Relaxed structures from a DFT study of Al(N(CH3)2) adsorbed on Al/Rh-terminated RhAl(110)

They can include metastable forms and reference structures, such as a clean host or a free molecule. Learned potentials proposed many of the starting structures, and made any amorphous part.

A slab (Al33C2H6NRh32), relaxed in rev-vdW-DF2 with the first 32 atoms held:
74
Lattice="10.3569 0 0 -3.4523 9.7646 0 0 0 25" pbc="T T F"
Rh 0.863 1.221 6
Al 3.452 1.221 6
Rh 6.042 1.221 6
Al 8.631 1.221 6
Al 0 3.662 6
Rh 2.589 3.662 6
Al 5.178 3.662 6
Rh 7.768 3.662 6
Rh -0.863 6.103 6
Al 1.726 6.103 6
Rh 4.315 6.103 6
Al 6.905 6.103 6
Al -1.726 8.544 6
Rh 0.863 8.544 6
Al 3.452 8.544 6
Rh 6.042 8.544 6
Al 0 0 8.114
Rh 2.589 0 8.114
Al 5.178 0 8.114
Rh 7.768 0 8.114
Rh -0.863 2.441 8.114
Al 1.726 2.441 8.114
Rh 4.315 2.441 8.114
Al 6.905 2.441 8.114
Al -1.726 4.882 8.114
Rh 0.863 4.882 8.114
Al 3.452 4.882 8.114
Rh 6.042 4.882 8.114
Rh -2.589 7.324 8.114
Al 0 7.324 8.114
Rh 2.589 7.324 8.114
Al 5.179 7.324 8.114
Rh 0.851 1.226 10.192
Al 3.457 1.217 10.244
Rh 6.048 1.217 10.185
Al 8.623 1.209 10.249
Rh 2.58 3.671 10.193
Al 5.179 3.662 10.243
Rh 7.777 3.652 10.193
Rh -0.851 6.097 10.193
Al 1.734 6.114 10.249
Rh 4.309 6.106 10.186
Al 6.9 6.106 10.244
Al -1.726 8.544 10.243
Rh 0.868 8.539 10.186
Rh 6.037 8.548 10.186
Al 0 3.662 10.261
Al 3.452 8.544 10.258
Rh 4.335 2.439 12.243
Rh 6.022 4.884 12.244
Rh 7.76 7.341 12.244
Rh -0.854 9.746 12.243
Rh 7.774 0.009 12.267
Rh -0.85 2.458 12.319
Rh 0.85 4.864 12.319
Rh 2.583 7.314 12.267
Al 5.178 0 12.434
Al 1.781 2.402 12.383
Al 8.578 4.92 12.387
Al 5.179 7.323 12.434
Al 0.005 0.017 12.474
Al 6.92 2.451 12.474
Al 3.437 4.872 12.475
Al -0.004 7.305 12.474
Al 0.008 3.654 14.267
N 0.046 3.627 16.048
H 9.214 1.891 16.204
H 1.248 5.356 16.195
C -0.619 2.613 16.849
C 0.759 4.613 16.844
H 0.106 2.052 17.469
H 8.993 3.064 17.532
H 1.541 4.136 17.466
H 0.074 5.152 17.525

A slab (Al33C2H6NRh32), relaxed in rev-vdW-DF2 with the first 32 atoms held:
74
Lattice="10.3569 0 0 -3.4523 9.7646 0 0 0 25" pbc="T T F"
Rh 0.863 1.221 6
Al 3.452 1.221 6
Rh 6.042 1.221 6
Al 8.631 1.221 6
Al 0 3.662 6
Rh 2.589 3.662 6
Al 5.178 3.662 6
Rh 7.768 3.662 6
Rh -0.863 6.103 6
Al 1.726 6.103 6
Rh 4.315 6.103 6
Al 6.905 6.103 6
Al -1.726 8.544 6
Rh 0.863 8.544 6
Al 3.452 8.544 6
Rh 6.042 8.544 6
Al 0 0 8.114
Rh 2.589 0 8.114
Al 5.178 0 8.114
Rh 7.768 0 8.114
Rh -0.863 2.441 8.114
Al 1.726 2.441 8.114
Rh 4.315 2.441 8.114
Al 6.905 2.441 8.114
Al -1.726 4.882 8.114
Rh 0.863 4.882 8.114
Al 3.452 4.882 8.114
Rh 6.042 4.882 8.114
Rh -2.589 7.324 8.114
Al 0 7.324 8.114
Rh 2.589 7.324 8.114
Al 5.179 7.324 8.114
Rh 0.858 1.225 10.186
Al 3.452 1.221 10.243
Rh 6.047 1.216 10.186
Al -0.008 3.651 10.249
Rh 2.577 3.667 10.193
Al 5.183 3.658 10.244
Rh 7.774 3.658 10.186
Rh -0.854 6.093 10.193
Rh 4.306 6.113 10.193
Al 6.905 6.103 10.243
Al -1.731 8.547 10.244
Rh 0.875 8.539 10.193
Rh 6.035 8.547 10.186
Al 3.46 8.555 10.249
Al 8.631 1.221 10.258
Al 1.726 6.103 10.261
Rh 2.581 0.018 12.243
Rh 4.324 2.424 12.244
Rh 6.061 4.88 12.244
Rh 7.748 7.326 12.243
Rh -0.856 2.451 12.267
Rh 0.875 4.9 12.319
Rh 2.577 7.306 12.319
Rh 4.309 9.755 12.267
Al 0 0 12.434
Al 6.904 2.441 12.434
Al 3.506 4.844 12.386
Al -0.054 7.362 12.385
Al 1.731 2.459 12.474
Al -1.711 4.893 12.474
Al 5.163 7.313 12.474
Al 1.721 9.747 12.474
Al 1.725 6.104 14.267
N 1.716 6.109 16.048
H 0.479 4.406 16.198
H 2.951 7.814 16.203
C 0.999 5.128 16.846
C 2.424 7.094 16.849
H 1.687 4.563 17.503
H 0.242 5.612 17.493
H 3.174 6.614 17.506
H 1.728 7.662 17.496

A slab (Al33C2H6NRh32), relaxed in rev-vdW-DF2 with the first 32 atoms held:
74
Lattice="10.3569 0 0 -3.4523 9.7646 0 0 0 25" pbc="T T F"
Rh 0.863 1.221 6
Al 3.452 1.221 6
Rh 6.042 1.221 6
Al 8.631 1.221 6
Al 0 3.662 6
Rh 2.589 3.662 6
Al 5.178 3.662 6
Rh 7.768 3.662 6
Rh -0.863 6.103 6
Al 1.726 6.103 6
Rh 4.315 6.103 6
Al 6.905 6.103 6
Al -1.726 8.544 6
Rh 0.863 8.544 6
Al 3.452 8.544 6
Rh 6.042 8.544 6
Al 0 0 8.114
Rh 2.589 0 8.114
Al 5.178 0 8.114
Rh 7.768 0 8.114
Rh -0.863 2.441 8.114
Al 1.726 2.441 8.114
Rh 4.315 2.441 8.114
Al 6.905 2.441 8.114
Al -1.726 4.882 8.114
Rh 0.863 4.882 8.114
Al 3.452 4.882 8.114
Rh 6.042 4.882 8.114
Rh -2.589 7.324 8.114
Al 0 7.324 8.114
Rh 2.589 7.324 8.114
Al 5.179 7.324 8.114
Rh 0.858 1.225 10.186
Al 3.452 1.22 10.243
Rh 6.047 1.216 10.185
Al -0.007 3.651 10.249
Rh 2.577 3.667 10.193
Al 5.184 3.658 10.244
Rh 7.774 3.658 10.186
Rh -0.853 6.093 10.193
Rh 4.306 6.113 10.193
Al 6.905 6.103 10.243
Al -1.731 8.547 10.244
Rh 0.875 8.539 10.193
Rh 6.036 8.547 10.186
Al 3.46 8.555 10.249
Al 8.631 1.221 10.258
Al 1.726 6.103 10.261
Rh 2.581 0.018 12.244
Rh 4.324 2.423 12.244
Rh 6.062 4.88 12.243
Rh 7.749 7.326 12.244
Rh -0.856 2.451 12.267
Rh 0.876 4.9 12.32
Rh 2.577 7.306 12.318
Rh 4.309 9.755 12.267
Al 0.001 0 12.434
Al 6.905 2.441 12.434
Al 3.507 4.844 12.385
Al -0.053 7.361 12.386
Al 1.731 2.458 12.474
Al -1.711 4.893 12.475
Al 5.164 7.313 12.474
Al 1.722 9.747 12.475
Al 1.73 6.102 14.268
N 1.748 6.107 16.049
H 0.585 4.354 16.223
H 2.916 7.86 16.18
C 2.432 7.12 16.836
C 1.086 5.098 16.86
H 1.808 4.563 17.506
H 0.321 5.552 17.52
H 3.213 6.671 17.478
H 1.727 7.66 17.496
